Relaxed structures from a DFT study of CH3N(CH2)CH3 adsorbed on Al/Ni-terminated NiAl(110)

They can include metastable forms and reference structures, such as a clean host or a free molecule. Learned potentials proposed many of the starting structures, and made any amorphous part.

A slab (Al32C3H8NNi32), relaxed in rev-vdW-DF2 with the first 32 atoms held:
76
Lattice="9.9787 0 0 -3.3262 9.408 0 0 0 22.5" pbc="T T F"
Ni 0 0 6
Al 2.495 0 6
Ni 4.989 0 6
Al 7.484 0 6
Al -0.832 2.352 6
Ni 1.663 2.352 6
Al 4.158 2.352 6
Ni 6.652 2.352 6
Ni -1.663 4.704 6
Al 0.832 4.704 6
Ni 3.326 4.704 6
Al 5.821 4.704 6
Al -2.495 7.056 6
Ni 0 7.056 6
Al 2.495 7.056 6
Ni 4.989 7.056 6
Al 0.832 1.176 8.037
Ni 3.326 1.176 8.037
Al 5.821 1.176 8.037
Ni 8.316 1.176 8.037
Ni 0 3.528 8.037
Al 2.495 3.528 8.037
Ni 4.989 3.528 8.037
Al 7.484 3.528 8.037
Al -0.832 5.88 8.037
Ni 1.663 5.88 8.037
Al 4.158 5.88 8.037
Ni 6.653 5.88 8.037
Ni -1.663 8.232 8.037
Al 0.832 8.232 8.037
Ni 3.326 8.232 8.037
Al 5.821 8.232 8.037
Ni 0.021 0.015 10.015
Al 2.508 0.008 10.041
Al 7.493 0.007 10.037
Al 4.147 2.334 10.031
Ni 6.647 2.349 10.019
Ni 1.652 2.356 10.025
Al 0.823 4.702 10.049
Ni -0.002 7.062 10.022
Ni 1.674 9.398 10.027
Al 9.141 2.364 10.054
Ni 3.339 4.702 10.062
Al 5.823 4.719 10.104
Ni 8.286 4.732 10.077
Al 2.49 7.045 10.054
Ni 4.971 7.03 10.082
Al 7.474 7.056 10.077
Ni 4.957 3.443 11.939
Ni 3.351 8.23 11.942
Ni 3.332 1.167 11.98
Ni 8.323 1.177 11.981
Ni -0.01 3.532 11.986
Ni 1.659 5.865 11.974
Ni -1.615 8.282 11.958
Al 2.474 3.51 12.141
Al 7.475 3.504 12.126
Al -0.805 5.897 12.143
Ni 6.674 5.905 12.136
Al 5.846 8.267 12.065
Al 5.832 1.15 12.155
Al 0.836 1.185 12.172
Al 0.858 8.223 12.161
Al 4.134 5.855 12.322
C 6.11 6.245 14.057
N 4.658 5.907 14.322
H 5.057 3.831 14.42
H 6.294 7.261 14.441
H 6.752 5.572 14.647
H 4.045 7.913 14.618
C 4.541 4.606 15.01
H 3.481 4.328 15.097
C 3.98 6.943 15.133
H 2.918 6.679 15.238
H 4.995 4.672 16.015
H 4.455 7.014 16.127

A slab (Al32C3H8NNi32), relaxed in rev-vdW-DF2 with the first 32 atoms held:
76
Lattice="9.9787 0 0 -3.3262 9.408 0 0 0 22.5" pbc="T T F"
Ni 0 0 6
Al 2.495 0 6
Ni 4.989 0 6
Al 7.484 0 6
Al -0.832 2.352 6
Ni 1.663 2.352 6
Al 4.158 2.352 6
Ni 6.652 2.352 6
Ni -1.663 4.704 6
Al 0.832 4.704 6
Ni 3.326 4.704 6
Al 5.821 4.704 6
Al -2.495 7.056 6
Ni 0 7.056 6
Al 2.495 7.056 6
Ni 4.989 7.056 6
Al 0.832 1.176 8.037
Ni 3.326 1.176 8.037
Al 5.821 1.176 8.037
Ni 8.316 1.176 8.037
Ni 0 3.528 8.037
Al 2.495 3.528 8.037
Ni 4.989 3.528 8.037
Al 7.484 3.528 8.037
Al -0.832 5.88 8.037
Ni 1.663 5.88 8.037
Al 4.158 5.88 8.037
Ni 6.653 5.88 8.037
Ni -1.663 8.232 8.037
Al 0.832 8.232 8.037
Ni 3.326 8.232 8.037
Al 5.821 8.232 8.037
Ni 4.978 0.004 10.025
Al 4.149 2.35 10.049
Ni 3.324 4.71 10.022
Ni 5 7.046 10.027
Al -2.486 7.063 10.037
Ni 0.021 7.071 10.015
Al 2.508 7.064 10.04
Al 4.147 9.389 10.031
Ni 6.647 9.405 10.019
Al 2.489 0.012 10.054
Ni 6.666 2.35 10.062
Al -0.829 2.367 10.104
Ni 1.633 2.38 10.077
Al 0.821 4.704 10.077
Al 5.816 4.693 10.053
Ni 8.297 4.678 10.082
Ni 8.283 1.09 11.939
Ni 6.677 5.878 11.942
Ni 3.316 1.179 11.986
Ni 4.984 3.513 11.973
Ni 1.711 5.93 11.958
Ni -1.655 8.232 11.981
Ni 3.332 8.222 11.98
Al 0.822 1.152 12.126
Al 5.8 1.157 12.14
Al 2.521 3.545 12.143
Ni 0.022 3.553 12.136
Al -0.807 5.915 12.065
Al 4.184 5.871 12.161
Al 0.836 8.241 12.173
Al 5.832 8.205 12.155
Al 7.459 3.502 12.32
C -0.546 3.893 14.056
N 7.982 3.551 14.32
H 8.387 1.476 14.413
H -0.366 4.911 14.439
H 0.098 3.225 14.648
H 7.361 5.554 14.62
C 7.87 2.248 15.005
H 6.81 1.966 15.092
C 7.301 4.583 15.133
H 6.24 4.314 15.239
H 8.323 2.312 16.01
H 7.777 4.655 16.127

A slab (Al32C3H8NNi32), relaxed in rev-vdW-DF2 with the first 32 atoms held:
76
Lattice="9.9787 0 0 -3.3262 9.408 0 0 0 22.5" pbc="T T F"
Ni 0 0 6
Al 2.495 0 6
Ni 4.989 0 6
Al 7.484 0 6
Al -0.832 2.352 6
Ni 1.663 2.352 6
Al 4.158 2.352 6
Ni 6.652 2.352 6
Ni -1.663 4.704 6
Al 0.832 4.704 6
Ni 3.326 4.704 6
Al 5.821 4.704 6
Al -2.495 7.056 6
Ni 0 7.056 6
Al 2.495 7.056 6
Ni 4.989 7.056 6
Al 0.832 1.176 8.037
Ni 3.326 1.176 8.037
Al 5.821 1.176 8.037
Ni 8.316 1.176 8.037
Ni 0 3.528 8.037
Al 2.495 3.528 8.037
Ni 4.989 3.528 8.037
Al 7.484 3.528 8.037
Al -0.832 5.88 8.037
Ni 1.663 5.88 8.037
Al 4.158 5.88 8.037
Ni 6.653 5.88 8.037
Ni -1.663 8.232 8.037
Al 0.832 8.232 8.037
Ni 3.326 8.232 8.037
Al 5.821 8.232 8.037
Ni 0.021 0.015 10.014
Al 2.508 0.008 10.041
Al 7.493 0.006 10.037
Al 4.147 2.334 10.031
Ni 6.647 2.349 10.019
Ni 1.652 2.356 10.025
Al 0.823 4.703 10.049
Ni -0.002 7.062 10.022
Ni 1.674 9.398 10.027
Al 9.142 2.364 10.054
Ni 3.34 4.702 10.062
Al 5.823 4.719 10.103
Ni 8.286 4.731 10.077
Al 2.49 7.045 10.054
Ni 4.971 7.029 10.083
Al 7.474 7.055 10.077
Ni 4.956 3.443 11.939
Ni 3.351 8.23 11.943
Ni 3.332 1.167 11.98
Ni 8.324 1.177 11.98
Ni -0.01 3.532 11.986
Ni 1.659 5.866 11.974
Ni -1.615 8.282 11.959
Al 2.474 3.51 12.14
Al 7.475 3.503 12.125
Al -0.805 5.897 12.143
Ni 6.673 5.901 12.138
Al 5.847 8.268 12.063
Al 5.832 1.149 12.155
Al 0.836 1.186 12.172
Al 0.858 8.223 12.161
Al 4.134 5.856 12.324
C 6.115 6.214 14.064
N 4.656 5.903 14.323
H 5.017 3.82 14.429
H 6.32 7.223 14.456
H 6.741 5.521 14.647
H 4.079 7.92 14.613
C 4.513 4.605 15.015
H 3.447 4.347 15.098
C 3.995 6.953 15.129
H 2.928 6.709 15.232
H 4.964 4.666 16.021
H 4.468 7.018 16.125

A slab (Al32C3H8NNi32), relaxed in rev-vdW-DF2 with the first 32 atoms held:
76
Lattice="9.9787 0 0 -3.3262 9.408 0 0 0 22.5" pbc="T T F"
Ni 0 0 6
Al 2.495 0 6
Ni 4.989 0 6
Al 7.484 0 6
Al -0.832 2.352 6
Ni 1.663 2.352 6
Al 4.158 2.352 6
Ni 6.652 2.352 6
Ni -1.663 4.704 6
Al 0.832 4.704 6
Ni 3.326 4.704 6
Al 5.821 4.704 6
Al -2.495 7.056 6
Ni 0 7.056 6
Al 2.495 7.056 6
Ni 4.989 7.056 6
Al 0.832 1.176 8.037
Ni 3.326 1.176 8.037
Al 5.821 1.176 8.037
Ni 8.316 1.176 8.037
Ni 0 3.528 8.037
Al 2.495 3.528 8.037
Ni 4.989 3.528 8.037
Al 7.484 3.528 8.037
Al -0.832 5.88 8.037
Ni 1.663 5.88 8.037
Al 4.158 5.88 8.037
Ni 6.653 5.88 8.037
Ni -1.663 8.232 8.037
Al 0.832 8.232 8.037
Ni 3.326 8.232 8.037
Al 5.821 8.232 8.037
Ni 4.976 0.007 10.027
Ni 6.651 2.345 10.019
Al 4.161 2.363 10.037
Ni 3.333 4.73 10.015
Ni 4.996 7.046 10.024
Al 7.485 7.046 10.049
Ni 0.006 7.057 10.022
Al 2.498 7.072 10.041
Al 4.144 9.391 10.03
Ni 9.972 0.011 10.063
Ni 1.645 2.327 10.081
Al -0.819 2.358 10.103
Ni -1.627 4.685 10.078
Al 0.834 4.694 10.078
Al 5.834 4.702 10.054
Al -0.84 9.4 10.053
Ni 8.245 1.115 11.939
Ni 3.315 1.2 11.941
Ni 4.987 3.536 11.981
Ni 1.695 5.944 11.958
Ni 6.659 5.871 11.986
Ni -1.676 8.221 11.973
Ni 3.316 8.236 11.981
Al 7.464 3.51 12.125
Ni 0.011 3.554 12.136
Al 2.519 3.564 12.065
Al -0.824 5.91 12.143
Al 5.811 8.205 12.139
Al 5.791 1.178 12.155
Al 4.165 5.888 12.173
Al 0.814 8.255 12.161
Al 0.818 1.146 12.318
C 0.508 3.133 14.058
N 0.69 1.652 14.317
H 8.581 1.322 14.419
H 1.396 3.655 14.446
H 2.786 1.758 14.611
H -0.348 3.5 14.646
C 9.486 1.094 15.005
H 9.585 0.002 15.081
C 1.895 1.368 15.126
H 2.009 0.279 15.233
H 9.398 1.532 16.014
H 1.803 1.84 16.12

A slab (Al32C3H8NNi32), relaxed in rev-vdW-DF2 with the first 32 atoms held:
76
Lattice="9.9787 0 0 -3.3262 9.408 0 0 0 22.5" pbc="T T F"
Ni 0 0 6
Al 2.495 0 6
Ni 4.989 0 6
Al 7.484 0 6
Al -0.832 2.352 6
Ni 1.663 2.352 6
Al 4.158 2.352 6
Ni 6.652 2.352 6
Ni -1.663 4.704 6
Al 0.832 4.704 6
Ni 3.326 4.704 6
Al 5.821 4.704 6
Al -2.495 7.056 6
Ni 0 7.056 6
Al 2.495 7.056 6
Ni 4.989 7.056 6
Al 0.832 1.176 8.037
Ni 3.326 1.176 8.037
Al 5.821 1.176 8.037
Ni 8.316 1.176 8.037
Ni 0 3.528 8.037
Al 2.495 3.528 8.037
Ni 4.989 3.528 8.037
Al 7.484 3.528 8.037
Al -0.832 5.88 8.037
Ni 1.663 5.88 8.037
Al 4.158 5.88 8.037
Ni 6.653 5.88 8.037
Ni -1.663 8.232 8.037
Al 0.832 8.232 8.037
Ni 3.326 8.232 8.037
Al 5.821 8.232 8.037
Al 7.49 0.02 10.028
Ni 9.976 0 10.023
Al 9.142 2.345 10.042
Ni 1.652 2.354 10.015
Al 4.158 2.354 10.038
Ni 6.646 2.366 10.017
Ni 3.309 4.707 10.049
Al 5.813 4.708 10.042
Ni 8.307 4.684 10.002
Ni 4.991 7.068 10.005
Al 7.482 7.052 10.033
Al 2.49 0.006 10.058
Al 0.839 4.724 10.098
Al 2.473 7.037 10.142
Ni 0.026 7.09 10.111
Ni 1.658 9.38 10.09
Ni 3.417 8.328 11.942
Ni 3.325 1.205 11.958
Ni 8.319 1.186 11.981
Ni -0.043 3.474 11.968
Ni 4.975 3.544 11.97
Al -0.882 5.846 12.042
Ni 6.643 5.88 11.965
Ni -1.686 8.214 11.955
Al 5.822 1.226 12.13
Al 2.482 3.484 12.127
Al 4.186 5.902 12.073
Al 0.837 1.161 12.166
Al 7.466 3.531 12.164
Ni 1.675 5.772 12.207
Al 5.838 8.236 12.168
Al 0.788 8.294 12.318
C 1.409 7.753 14.205
N 1.54 6.26 14.283
H 2.408 8.192 14.364
H -0.569 6.09 14.497
H 3.627 6.313 14.668
H 0.352 4.6 14.87
C 0.352 5.695 14.955
H 0.757 8.129 15.018
H 2.819 4.776 15.098
C 2.715 5.871 15.094
H 0.346 5.995 16.021
H 2.598 6.236 16.132
